Relaxed point defects in AlO2Zn2N (P63mc)

Each is one defect in a periodic cell, named by the atoms that it adds and removes. Nearby atoms may have rearranged, and its site needn't be the most stable one. Unless it was free, the lattice is the bulk crystal's, which may come from another functional.

Zn in place of one N atom (Al18N17O36Zn37, charge +2, atomic moments summing to 0.6 μB), loosely relaxed in r2SCAN:
108
Lattice="9.4781 0 0 4.7391 8.2083 0 0 0 15.5815" pbc="T T T"
Al 3.174 1.835 0.024
Al 6.297 1.838 0.018
Al 4.74 4.557 0.041
Al 7.867 4.578 0.004
Al 11.086 4.576 0.005
Al 6.316 7.277 0.022
Al 9.478 7.295 0.042
Al 12.638 7.273 0.017
Al 9.476 1.825 0.072
O 6.259 1.86 1.845
O 7.809 4.606 1.824
O 11.141 4.601 1.825
O 6.309 7.24 1.85
O 12.643 7.224 1.842
O 3.199 1.853 1.854
O 4.738 4.553 1.869
O 9.477 7.292 1.88
O 9.466 1.836 1.962
Zn 9.474 3.832 2.371
Zn 1.684 0.843 2.477
Zn 7.764 0.829 2.45
Zn 4.738 6.355 2.65
Zn 4.734 0.904 2.656
Zn 3.175 3.655 2.653
Zn 6.299 3.655 2.654
Zn 7.896 6.388 2.658
Zn 11.054 6.384 2.658
Zn 9.44 1.941 4.234
O 9.482 3.871 4.317
O 7.827 0.861 4.411
O 1.608 0.89 4.451
O 4.735 0.922 4.581
O 3.158 3.643 4.579
O 6.331 3.64 4.579
O 4.744 6.382 4.576
O 7.889 6.4 4.58
O 11.068 6.398 4.579
Zn 3.141 1.818 5.323
Zn 6.344 1.813 5.32
Zn 4.747 4.554 5.344
Zn 7.922 4.555 5.312
Zn 11.046 4.558 5.306
Zn 6.314 7.312 5.324
Zn 9.481 7.3 5.327
Zn 12.649 7.309 5.315
Zn 9.524 1.805 6.546
N 3.155 1.81 7.339
N 6.334 1.814 7.336
N 4.743 4.545 7.346
N 7.889 4.567 7.326
N 11.078 4.559 7.321
N 6.326 7.274 7.338
N 9.483 7.289 7.339
N 12.65 7.274 7.327
Al 4.748 0.899 7.825
Al 3.173 3.64 7.838
Al 6.321 3.645 7.835
Al 4.751 6.363 7.842
Al 7.906 6.381 7.82
Al 11.062 6.384 7.818
Al 9.481 3.909 7.933
Al 1.783 0.765 8.009
Al 7.719 0.774 7.981
O 4.752 0.916 9.641
O 6.34 3.631 9.649
O 7.902 6.368 9.64
O 11.074 6.368 9.635
O 7.899 0.895 9.727
O 3.155 3.631 9.651
O 9.486 3.631 9.673
O 4.747 6.386 9.656
O 1.62 0.883 9.756
Zn 4.75 4.549 10.409
Zn 9.49 7.291 10.413
Zn 3.216 1.843 10.504
Zn 6.3 1.839 10.491
Zn 9.499 1.809 10.492
Zn 7.883 4.561 10.474
Zn 11.093 4.56 10.474
Zn 6.328 7.229 10.505
Zn 12.649 7.243 10.492
O 4.738 4.556 12.312
O 9.477 7.295 12.314
O 3.161 1.816 12.392
O 6.32 1.814 12.381
O 9.478 1.82 12.389
O 7.906 4.554 12.366
O 11.051 4.553 12.366
O 6.317 7.289 12.392
O 12.639 7.292 12.381
Zn 3.173 3.655 13.146
Zn 6.302 3.653 13.139
Zn 7.918 6.388 13.148
Zn 11.037 6.389 13.142
Zn 1.577 0.905 13.182
Zn 4.74 0.883 13.162
Zn 7.898 0.904 13.18
Zn 9.477 3.641 13.177
Zn 4.736 6.354 13.158
N 4.738 0.905 15.133
N 3.17 3.651 15.116
N 6.311 3.652 15.11
N 4.741 6.375 15.128
N 7.905 6.396 15.12
N 11.053 6.393 15.114
N 1.577 0.916 15.181
N 7.899 0.914 15.181
N 9.478 3.655 15.183

Zn in place of one Al atom (Al17N18O36Zn37, charge -1), relaxed in r2SCAN:
108
Lattice="9.4781 0 0 4.7391 8.2083 0 0 0 15.5815" pbc="T T T"
Al 3.157 1.814 0.025
Al 6.32 1.815 0.024
Al 4.736 4.562 0.027
Al 7.899 4.563 0.024
Al 11.051 4.564 0.024
Al 6.326 7.297 0.025
Al 9.476 7.298 0.017
Al 12.629 7.297 0.023
O 3.164 1.824 1.862
O 6.308 1.823 1.861
O 4.736 4.558 1.86
O 7.89 4.564 1.862
O 11.059 4.564 1.861
O 6.318 7.286 1.862
O 9.475 7.295 1.854
O 12.632 7.287 1.86
O 9.476 1.823 2.033
Zn 1.576 0.909 2.618
Zn 4.735 0.909 2.611
Zn 7.896 0.909 2.616
Zn 3.15 3.643 2.61
Zn 6.32 3.642 2.609
Zn 9.473 3.646 2.621
Zn 4.735 6.387 2.61
Zn 7.896 6.382 2.611
Zn 11.053 6.382 2.61
O 4.741 0.913 4.54
O 3.162 3.651 4.54
O 6.319 3.651 4.539
O 4.74 6.384 4.54
O 7.901 6.386 4.539
O 11.059 6.386 4.539
O 1.597 0.905 4.563
O 7.886 0.906 4.562
O 9.48 3.667 4.565
Zn 3.166 1.828 5.329
Zn 6.319 1.828 5.328
Zn 9.482 1.827 5.312
Zn 4.742 4.563 5.324
Zn 7.898 4.565 5.329
Zn 11.064 4.566 5.329
Zn 6.322 7.295 5.328
Zn 9.481 7.299 5.325
Zn 12.64 7.295 5.328
N 3.16 1.824 7.326
N 6.316 1.824 7.325
N 9.477 1.823 7.32
N 4.738 4.56 7.319
N 7.895 4.561 7.325
N 11.059 4.56 7.325
N 6.318 7.293 7.325
N 9.477 7.296 7.32
N 12.636 7.294 7.325
Al 1.58 0.913 7.808
Al 4.74 0.912 7.813
Al 7.9 0.914 7.808
Al 9.479 3.648 7.807
Al 3.162 3.65 7.813
Al 6.318 3.65 7.812
Al 4.74 6.384 7.812
Al 7.901 6.386 7.813
Al 11.058 6.386 7.813
O 1.583 0.916 9.633
O 4.742 0.909 9.636
O 7.902 0.915 9.633
O 3.169 3.655 9.636
O 6.315 3.655 9.636
O 9.481 3.651 9.632
O 4.742 6.38 9.635
O 7.908 6.391 9.636
O 11.054 6.391 9.636
Zn 3.164 1.829 10.409
Zn 6.322 1.829 10.408
Zn 9.482 1.828 10.414
Zn 4.743 4.565 10.438
Zn 7.901 4.565 10.408
Zn 11.063 4.565 10.408
Zn 6.323 7.299 10.408
Zn 9.483 7.301 10.435
Zn 12.642 7.299 10.408
O 3.163 1.828 12.317
O 6.308 1.827 12.316
O 9.475 1.823 12.322
O 4.736 4.558 12.347
O 7.886 4.562 12.315
O 11.063 4.562 12.316
O 6.314 7.285 12.315
O 9.476 7.295 12.344
O 12.635 7.285 12.315
Zn 1.576 0.907 13.139
Zn 4.733 0.917 13.146
Zn 7.89 0.906 13.139
Zn 3.147 3.641 13.141
Zn 6.322 3.64 13.14
Zn 9.472 3.648 13.139
Zn 4.734 6.391 13.14
Zn 7.888 6.378 13.144
Zn 11.059 6.376 13.145
N 1.683 0.85 15.083
N 4.741 0.92 15.128
N 7.8 0.853 15.083
N 3.163 3.648 15.128
N 6.313 3.649 15.127
N 9.476 3.773 15.083
N 4.74 6.384 15.127
N 7.899 6.383 15.126
N 11.059 6.384 15.127
Zn 9.48 1.827 15.551

Al in place of one O atom (Al19N18O35Zn36, charge +1), relaxed in r2SCAN:
108
Lattice="9.4781 0 0 4.7391 8.2083 0 0 0 15.5815" pbc="T T T"
Al 9.477 7.346 0.011
Al 6.323 7.36 0.032
Al 12.63 7.361 0.032
Al 3.168 1.873 0.071
Al 6.303 1.873 0.073
Al 9.474 1.91 0.126
Al 4.737 4.584 0.099
Al 7.887 4.636 0.063
Al 11.064 4.637 0.061
O 9.477 7.323 1.829
O 3.158 1.866 1.879
O 6.306 1.869 1.881
O 9.473 1.877 1.928
O 4.733 4.586 1.895
O 7.878 4.622 1.876
O 11.069 4.624 1.875
O 6.315 7.341 1.852
O 12.634 7.34 1.852
Zn 4.732 0.929 2.613
Zn 9.474 3.725 2.64
Zn 4.734 6.43 2.628
Zn 7.896 6.445 2.638
Zn 11.054 6.445 2.644
Zn 1.58 0.946 2.652
Zn 7.882 0.946 2.65
Zn 3.14 3.686 2.657
Zn 6.323 3.689 2.658
O 4.742 0.883 4.516
O 9.482 3.631 4.549
O 4.742 6.37 4.54
O 7.913 6.362 4.544
O 11.052 6.363 4.549
O 1.591 0.891 4.562
O 7.894 0.892 4.561
O 3.158 3.641 4.557
O 6.325 3.641 4.558
Zn 3.188 1.812 5.31
Zn 6.298 1.813 5.311
Zn 9.483 1.81 5.316
Zn 4.743 4.544 5.327
Zn 7.911 4.54 5.334
Zn 11.055 4.54 5.336
Zn 6.334 7.265 5.313
Zn 9.482 7.289 5.328
Zn 12.634 7.269 5.316
N 3.181 1.795 7.278
N 6.297 1.793 7.281
N 9.479 1.751 7.317
N 4.739 4.507 7.315
N 7.91 4.497 7.324
N 11.044 4.495 7.325
N 6.332 7.226 7.303
N 12.622 7.229 7.308
N 9.478 7.26 7.317
Al 1.625 0.86 7.711
Al 7.86 0.864 7.717
Al 4.74 0.882 7.799
Al 3.16 3.602 7.798
Al 6.322 3.601 7.797
Al 9.478 3.575 7.808
Al 4.74 6.327 7.753
Al 7.921 6.319 7.781
Al 11.037 6.318 7.781
O 1.749 0.857 9.508
O 7.749 0.859 9.518
O 4.745 0.899 9.644
O 3.15 3.61 9.638
O 6.333 3.608 9.636
O 4.742 6.308 9.59
O 7.957 6.286 9.62
O 11.002 6.286 9.623
O 9.48 3.502 9.664
Zn 9.491 1.61 10.179
Zn 6.391 7.232 10.191
Zn 12.572 7.227 10.182
Zn 3.174 1.802 10.435
Zn 6.315 1.801 10.434
Zn 4.744 4.505 10.363
Zn 7.922 4.475 10.418
Zn 11.038 4.472 10.42
Zn 9.479 7.286 10.386
Al 4.742 8.161 11.9
O 4.735 4.417 12.293
O 7.91 4.604 12.348
O 6.169 7.196 12.265
O 12.784 7.214 12.272
O 9.479 7.351 12.315
O 3.077 1.825 12.372
O 6.394 1.822 12.371
O 11.033 4.597 12.352
Zn 4.735 0.953 13.141
Zn 7.887 6.458 13.108
Zn 11.068 6.459 13.106
Zn 3.124 3.667 13.164
Zn 6.348 3.665 13.162
Zn 9.464 3.675 13.185
Zn 1.379 1.506 13.297
Zn 8.091 1.506 13.302
Zn 4.742 6.03 13.301
N 4.737 0.971 15.125
N 3.158 3.7 15.144
N 6.319 3.7 15.144
N 7.889 6.448 15.093
N 11.069 6.45 15.091
N 1.571 0.989 15.187
N 7.903 0.989 15.194
N 9.477 3.742 15.21
N 4.74 6.416 15.174

Al in place of one O atom (Al19N18O35Zn36, charge +3), loosely relaxed in r2SCAN:
108
Lattice="9.4781 0 0 4.7391 8.2083 0 0 0 15.5815" pbc="T T T"
Al 7.881 4.568 0.045
Al 11.071 4.567 0.046
Al 9.476 7.306 0.031
Al 3.181 1.843 0.099
Al 6.293 1.844 0.099
Al 9.476 1.844 0.076
Al 4.737 4.546 0.094
Al 6.326 7.287 0.08
Al 12.626 7.286 0.08
O 7.899 4.567 1.847
O 11.047 4.566 1.847
O 9.473 7.287 1.836
O 3.161 1.826 1.888
O 6.312 1.827 1.887
O 9.474 1.83 1.871
O 4.735 4.555 1.887
O 6.317 7.297 1.875
O 12.63 7.295 1.875
Zn 1.572 0.912 2.667
Zn 4.736 0.89 2.659
Zn 7.896 0.91 2.667
Zn 3.141 3.657 2.663
Zn 6.326 3.656 2.664
Zn 9.47 3.658 2.657
Zn 4.734 6.383 2.668
Zn 7.901 6.382 2.656
Zn 11.042 6.383 2.657
O 1.58 0.905 4.572
O 4.742 0.908 4.557
O 7.903 0.905 4.572
O 3.163 3.646 4.562
O 6.322 3.647 4.562
O 9.482 3.639 4.557
O 4.742 6.384 4.573
O 7.901 6.379 4.557
O 11.061 6.378 4.557
Zn 3.168 1.824 5.327
Zn 6.318 1.825 5.327
Zn 9.482 1.824 5.337
Zn 4.743 4.554 5.334
Zn 7.904 4.554 5.326
Zn 11.063 4.554 5.327
Zn 6.329 7.288 5.337
Zn 9.482 7.297 5.323
Zn 12.635 7.288 5.337
N 3.161 1.817 7.324
N 6.315 1.816 7.325
N 9.477 1.814 7.35
N 4.738 4.549 7.332
N 7.898 4.542 7.315
N 11.056 4.542 7.316
N 9.477 7.291 7.307
N 6.326 7.278 7.351
N 12.628 7.278 7.351
Al 1.592 0.905 7.759
Al 4.74 0.902 7.78
Al 7.888 0.906 7.76
Al 3.159 3.641 7.786
Al 6.321 3.641 7.785
Al 9.478 3.652 7.772
Al 4.74 6.367 7.775
Al 7.924 6.359 7.759
Al 11.033 6.36 7.759
O 1.595 0.898 9.628
O 4.742 0.899 9.625
O 7.891 0.899 9.629
O 6.328 3.649 9.63
O 3.155 3.65 9.631
O 9.479 3.671 9.635
O 7.972 6.333 9.611
O 10.988 6.334 9.611
O 4.742 6.39 9.65
Zn 9.484 1.881 10.215
Zn 6.418 7.231 10.163
Zn 12.545 7.231 10.161
Zn 3.179 1.83 10.333
Zn 6.306 1.83 10.333
Zn 4.743 4.541 10.346
Zn 7.888 4.54 10.387
Zn 11.074 4.54 10.386
Zn 9.48 7.314 10.387
Al 9.475 0.152 11.938
O 6.163 7.374 12.237
O 12.785 7.371 12.24
O 3.193 1.85 12.276
O 6.286 1.853 12.276
O 4.74 4.514 12.281
O 7.888 4.573 12.323
O 11.067 4.57 12.323
O 9.478 7.313 12.321
Zn 4.738 0.926 13.138
Zn 3.17 3.655 13.147
Zn 6.307 3.657 13.148
Zn 7.912 6.398 13.114
Zn 11.044 6.397 13.113
Zn 9.477 3.845 13.178
Zn 1.849 1.06 13.308
Zn 7.625 1.058 13.308
Zn 4.737 6.11 13.285
N 4.739 0.927 15.113
N 3.166 3.65 15.121
N 6.311 3.65 15.122
N 9.478 3.652 15.102
N 7.89 6.395 15.082
N 11.065 6.394 15.081
N 1.582 0.92 15.171
N 7.895 0.92 15.171
N 4.739 6.386 15.167

Al in place of one O atom (Al19N18O35Zn36, charge +5), loosely relaxed in r2SCAN:
108
Lattice="9.4781 0 0 4.7391 8.2083 0 0 0 15.5815" pbc="T T T"
Al 3.139 1.817 0.03
Al 6.332 1.818 0.028
Al 4.735 4.531 0.031
Al 7.913 4.495 -0.001
Al 11.036 4.496 -0.001
Al 9.474 7.288 0.002
Al 9.479 0.148 0.802
O 6.102 7.492 1.729
O 12.848 7.495 1.729
O 3.125 1.821 1.846
O 6.345 1.821 1.844
O 4.732 4.562 1.845
O 7.901 4.554 1.827
O 11.044 4.556 1.828
O 9.471 7.292 1.83
Zn 4.734 0.928 2.623
Zn 7.911 6.361 2.618
Zn 11.026 6.363 2.621
Zn 3.151 3.651 2.667
Zn 6.308 3.651 2.666
Zn 9.472 3.94 2.774
Zn 4.73 6.265 2.753
Zn 1.96 0.776 2.914
Zn 7.512 0.779 2.912
O 4.744 0.937 4.52
O 7.867 6.421 4.496
O 11.093 6.42 4.496
O 9.483 3.649 4.587
O 3.157 3.652 4.555
O 6.333 3.651 4.555
O 4.743 6.401 4.599
O 1.571 0.922 4.674
O 7.914 0.919 4.67
Zn 9.482 7.32 5.349
Zn 3.205 1.866 5.442
Zn 6.29 1.865 5.442
Zn 4.749 4.55 5.39
Zn 7.88 4.592 5.394
Zn 11.093 4.59 5.395
Zn 9.481 1.86 5.456
Zn 6.316 7.278 5.456
Zn 12.653 7.276 5.455
N 4.739 4.564 7.349
N 9.478 7.3 7.317
N 3.157 1.824 7.393
N 6.322 1.824 7.393
N 9.477 1.826 7.411
N 7.9 4.565 7.359
N 11.056 4.564 7.36
N 6.317 7.303 7.406
N 12.639 7.301 7.406
Al 4.741 0.907 7.845
Al 3.17 3.657 7.843
Al 6.313 3.658 7.843
Al 7.91 6.394 7.833
Al 11.049 6.393 7.834
Al 1.579 0.92 7.89
Al 7.902 0.918 7.889
Al 9.48 3.653 7.853
Al 4.741 6.377 7.866
O 4.746 0.906 9.668
O 9.483 3.636 9.702
O 3.186 3.657 9.664
O 6.305 3.658 9.663
O 4.746 6.372 9.695
O 7.919 6.399 9.658
O 11.045 6.398 9.66
O 1.569 0.927 9.754
O 7.918 0.924 9.753
Zn 7.882 4.573 10.334
Zn 11.089 4.57 10.335
Zn 3.2 1.85 10.384
Zn 6.294 1.852 10.383
Zn 9.482 1.85 10.446
Zn 4.747 4.555 10.442
Zn 6.336 7.268 10.379
Zn 9.483 7.308 10.395
Zn 12.635 7.264 10.378
O 3.192 1.846 12.34
O 6.28 1.849 12.339
O 7.831 4.558 12.271
O 11.119 4.556 12.272
O 9.476 7.319 12.333
O 4.735 4.548 12.374
O 6.32 7.228 12.357
O 12.634 7.229 12.356
O 9.476 1.833 12.716
Zn 1.725 0.817 12.892
Zn 7.747 0.818 12.889
Zn 9.474 3.938 12.972
Zn 7.948 6.345 13.036
Zn 11.005 6.345 13.036
Zn 4.736 0.914 13.127
Zn 3.167 3.652 13.119
Zn 6.301 3.654 13.118
Zn 4.736 6.34 13.077
Al 9.475 1.921 14.564
N 9.475 3.665 15.01
N 4.738 0.903 15.133
N 3.152 3.63 15.122
N 6.322 3.631 15.122
N 7.982 6.302 15.062
N 10.971 6.305 15.064
N 4.738 6.463 15.149
N 1.452 0.856 15.177
N 8.027 0.852 15.175
Al 6.472 7.16 15.369
Al 12.479 7.16 15.369

Al in place of one O atom (Al19N18O35Zn36, charge -1), loosely relaxed in r2SCAN:
108
Lattice="9.4781 0 0 4.7391 8.2083 0 0 0 15.5815" pbc="T T T"
Al 7.908 4.663 0.04
Al 11.081 4.664 0.049
Al 6.33 7.391 0.032
Al 9.492 7.374 0.009
Al 12.66 7.398 0.003
Al 3.197 1.904 0.089
Al 6.329 1.896 0.05
Al 9.491 1.954 0.105
Al 4.758 4.601 0.097
O 9.485 7.344 1.834
O 12.654 7.36 1.837
O 3.205 1.902 1.903
O 6.315 1.888 1.871
O 9.479 1.919 1.921
O 4.749 4.611 1.896
O 7.88 4.653 1.866
O 11.101 4.652 1.872
O 6.32 7.347 1.86
Zn 4.761 0.95 2.626
Zn 1.596 0.978 2.597
Zn 7.903 0.974 2.611
Zn 6.339 3.705 2.634
Zn 9.488 3.766 2.6
Zn 4.742 6.451 2.626
Zn 7.902 6.464 2.636
Zn 11.073 6.47 2.618
Zn 3.163 3.719 2.658
O 1.577 0.897 4.519
O 4.726 0.889 4.53
O 7.878 0.895 4.527
O 6.312 3.64 4.539
O 9.468 3.648 4.518
O 4.729 6.371 4.539
O 7.896 6.375 4.545
O 11.038 6.372 4.528
O 3.145 3.644 4.559
Zn 3.156 1.812 5.315
Zn 6.295 1.814 5.31
Zn 9.47 1.817 5.288
Zn 4.733 4.542 5.325
Zn 7.893 4.543 5.322
Zn 11.039 4.548 5.327
Zn 6.312 7.288 5.314
Zn 9.474 7.291 5.331
Zn 12.617 7.278 5.309
N 3.152 1.788 7.289
N 6.283 1.791 7.276
N 9.456 1.762 7.272
N 4.723 4.498 7.304
N 7.89 4.501 7.301
N 11.035 4.504 7.31
N 6.314 7.236 7.303
N 12.611 7.228 7.288
N 9.468 7.265 7.314
Al 7.856 0.864 7.726
Al 1.577 0.874 7.751
Al 4.723 0.886 7.817
Al 3.141 3.599 7.812
Al 6.309 3.599 7.805
Al 9.464 3.577 7.799
Al 4.722 6.319 7.751
Al 7.908 6.322 7.78
Al 11.03 6.324 7.796
O 7.741 0.832 9.502
O 1.65 0.868 9.543
O 9.471 3.535 9.616
O 3.132 3.605 9.643
O 6.323 3.604 9.629
O 4.719 6.273 9.56
O 7.953 6.288 9.597
O 11.005 6.294 9.622
O 4.716 0.908 9.652
Zn 6.359 7.217 10.173
Zn 12.591 7.233 10.232
Zn 9.391 1.69 10.429
Zn 4.736 4.494 10.394
Zn 7.926 4.465 10.445
Zn 11.004 4.47 10.443
Zn 9.467 7.281 10.396
Zn 3.112 1.784 10.454
Zn 6.337 1.786 10.454
O 6.173 6.945 12.14
Al 4.773 8.06 12.079
O 12.813 7.006 12.22
O 4.746 4.272 12.312
O 9.493 7.35 12.323
O 6.419 1.738 12.388
O 3.035 1.766 12.4
O 11.052 4.608 12.371
O 7.908 4.666 12.357
Zn 4.743 0.96 13.136
Zn 6.434 3.597 13.135
Zn 9.469 3.626 13.109
Zn 7.88 6.476 13.106
Zn 11.089 6.457 13.107
Zn 8.251 1.547 13.25
Zn 3.088 3.607 13.167
Zn 1.319 1.367 13.345
Zn 4.785 5.908 13.293
N 4.755 0.995 15.134
N 6.335 3.724 15.145
N 7.9 6.485 15.102
N 11.088 6.483 15.101
N 7.92 1.024 15.201
N 3.179 3.724 15.156
N 9.5 3.79 15.225
N 4.76 6.423 15.162
N 1.61 1.027 15.293

Al in place of one O atom (Al19N18O35Zn36, charge +2, atomic moments summing to 0.6 μB), relaxed in r2SCAN:
108
Lattice="9.4781 0 0 4.7391 8.2083 0 0 0 15.5815" pbc="T T T"
Al 7.886 4.605 0.048
Al 11.065 4.604 0.047
Al 9.476 7.325 0.02
Al 3.179 1.861 0.09
Al 6.292 1.861 0.09
Al 9.474 1.875 0.123
Al 4.737 4.57 0.097
Al 6.323 7.332 0.054
Al 12.627 7.331 0.058
O 9.473 7.307 1.833
O 3.16 1.847 1.889
O 6.303 1.85 1.89
O 9.471 1.86 1.919
O 4.732 4.573 1.893
O 7.889 4.592 1.856
O 11.056 4.592 1.855
O 6.312 7.319 1.864
O 12.63 7.317 1.867
Zn 4.73 0.911 2.642
Zn 7.896 6.412 2.641
Zn 11.045 6.41 2.644
Zn 1.577 0.929 2.662
Zn 7.881 0.929 2.662
Zn 3.139 3.673 2.659
Zn 6.323 3.675 2.66
Zn 9.471 3.703 2.655
Zn 4.732 6.407 2.655
O 4.743 0.889 4.541
O 7.91 6.367 4.545
O 11.057 6.367 4.548
O 1.587 0.896 4.57
O 7.898 0.897 4.57
O 3.163 3.64 4.559
O 6.324 3.642 4.559
O 9.483 3.635 4.559
O 4.744 6.374 4.561
Zn 3.182 1.815 5.318
Zn 6.306 1.817 5.318
Zn 9.483 1.814 5.325
Zn 4.744 4.546 5.332
Zn 7.905 4.547 5.328
Zn 11.064 4.546 5.329
Zn 6.336 7.273 5.322
Zn 9.485 7.286 5.326
Zn 12.633 7.275 5.323
N 3.174 1.801 7.298
N 6.303 1.801 7.299
N 9.479 1.776 7.338
N 4.74 4.525 7.325
N 7.903 4.515 7.316
N 11.053 4.514 7.318
N 6.331 7.245 7.322
N 12.624 7.247 7.323
N 9.479 7.27 7.313
Al 1.615 0.875 7.728
Al 7.868 0.877 7.729
Al 4.74 0.887 7.791
Al 3.162 3.615 7.791
Al 6.321 3.616 7.79
Al 9.479 3.613 7.784
Al 4.74 6.345 7.763
Al 7.924 6.333 7.771
Al 11.037 6.333 7.772
O 1.692 0.869 9.556
O 4.742 0.892 9.637
O 7.795 0.872 9.561
O 3.156 3.623 9.633
O 6.329 3.624 9.633
O 9.479 3.579 9.643
O 4.74 6.347 9.616
O 7.965 6.301 9.616
O 11.001 6.303 9.618
Zn 9.484 1.725 10.117
Zn 6.405 7.223 10.179
Zn 12.56 7.227 10.184
Zn 3.184 1.812 10.395
Zn 6.301 1.814 10.395
Zn 4.744 4.522 10.353
Zn 7.908 4.496 10.402
Zn 11.054 4.494 10.396
Zn 9.482 7.29 10.389
Al 9.49 0.062 11.911
O 6.171 7.283 12.242
O 3.123 1.835 12.338
O 6.348 1.836 12.338
O 4.739 4.477 12.288
O 7.909 4.58 12.337
O 11.05 4.58 12.333
O 9.48 7.33 12.319
O 12.785 7.314 12.259
Zn 4.733 0.936 13.147
Zn 7.887 6.443 13.109
Zn 11.066 6.439 13.108
Zn 3.154 3.669 13.157
Zn 6.326 3.667 13.157
Zn 9.477 3.736 13.175
Zn 7.92 1.329 13.313
Zn 1.535 1.37 13.314
Zn 4.742 6.09 13.289
N 4.738 0.948 15.127
N 3.162 3.679 15.134
N 6.315 3.679 15.134
N 9.477 3.688 15.146
N 7.887 6.425 15.088
N 11.07 6.424 15.086
N 1.579 0.966 15.198
N 7.894 0.965 15.203
N 4.738 6.405 15.171

Al in place of one O atom (Al19N18O35Zn36, charge +4, atomic moments summing to 0.6 μB), loosely relaxed in r2SCAN:
108
Lattice="9.4781 0 0 4.7391 8.2083 0 0 0 15.5815" pbc="T T T"
Al 3.14 1.806 0.045
Al 6.336 1.806 0.045
Al 4.737 4.499 0.014
Al 7.904 4.517 0.001
Al 11.049 4.517 0.001
Al 9.477 7.278 0.017
Al 9.476 0.421 0.988
O 6.096 7.491 1.733
O 12.849 7.488 1.739
O 7.903 4.549 1.829
O 11.048 4.547 1.83
O 4.736 4.559 1.837
O 9.476 7.284 1.841
O 3.141 1.814 1.864
O 6.336 1.815 1.863
Zn 7.91 6.369 2.62
Zn 11.045 6.37 2.616
Zn 4.738 0.899 2.654
Zn 3.166 3.659 2.663
Zn 6.305 3.66 2.663
Zn 9.476 3.746 2.674
Zn 4.735 6.286 2.727
Zn 1.75 0.983 2.868
Zn 7.727 0.984 2.867
O 4.741 0.925 4.548
O 9.477 3.634 4.54
O 7.871 6.402 4.503
O 11.088 6.399 4.501
O 3.153 3.646 4.557
O 6.329 3.646 4.557
O 4.742 6.391 4.588
O 1.574 0.918 4.682
O 7.906 0.917 4.681
Zn 9.483 7.301 5.338
Zn 3.202 1.851 5.426
Zn 6.285 1.852 5.426
Zn 4.744 4.548 5.382
Zn 7.895 4.579 5.376
Zn 11.067 4.576 5.376
Zn 6.324 7.273 5.426
Zn 12.64 7.271 5.424
Zn 9.48 1.862 5.457
N 4.738 4.561 7.345
N 9.477 7.298 7.312
N 3.155 1.82 7.385
N 6.319 1.82 7.385
N 9.476 1.83 7.41
N 7.901 4.563 7.351
N 11.052 4.563 7.351
N 6.315 7.301 7.388
N 12.638 7.301 7.388
Al 4.739 0.904 7.841
Al 3.163 3.651 7.831
Al 6.316 3.652 7.832
Al 7.908 6.394 7.824
Al 11.049 6.393 7.824
Al 1.575 0.919 7.879
Al 7.903 0.918 7.879
Al 9.479 3.653 7.86
Al 4.74 6.378 7.851
O 1.557 0.927 9.739
O 4.742 0.901 9.668
O 7.926 0.926 9.738
O 3.173 3.645 9.653
O 6.314 3.647 9.654
O 9.482 3.643 9.71
O 4.744 6.37 9.679
O 7.917 6.404 9.65
O 11.047 6.404 9.65
Zn 7.875 4.584 10.344
Zn 11.093 4.582 10.344
Zn 3.185 1.836 10.386
Zn 6.301 1.838 10.385
Zn 4.743 4.547 10.406
Zn 6.328 7.273 10.377
Zn 9.483 7.302 10.413
Zn 12.64 7.272 10.376
Zn 9.481 1.852 10.475
O 3.181 1.809 12.338
O 6.292 1.812 12.338
O 4.737 4.497 12.333
O 7.823 4.57 12.278
O 11.131 4.567 12.277
O 6.304 7.222 12.335
O 12.65 7.221 12.333
O 9.477 7.287 12.351
O 9.475 1.843 12.696
Zn 1.72 0.787 12.959
Zn 7.751 0.786 12.957
Zn 9.476 3.959 12.966
Zn 4.737 0.892 13.14
Zn 3.167 3.623 13.114
Zn 6.306 3.626 13.114
Zn 4.736 6.288 13.069
Zn 7.912 6.357 13.079
Zn 11.041 6.355 13.08
Al 9.476 1.948 14.547
N 9.477 3.698 14.998
N 4.74 0.896 15.142
N 3.144 3.61 15.114
N 6.334 3.61 15.114
N 7.932 6.341 15.094
N 11.026 6.343 15.096
N 4.74 6.353 15.088
N 1.447 0.881 15.17
N 8.033 0.877 15.168
Al 6.377 7.171 15.455
Al 12.577 7.172 15.456
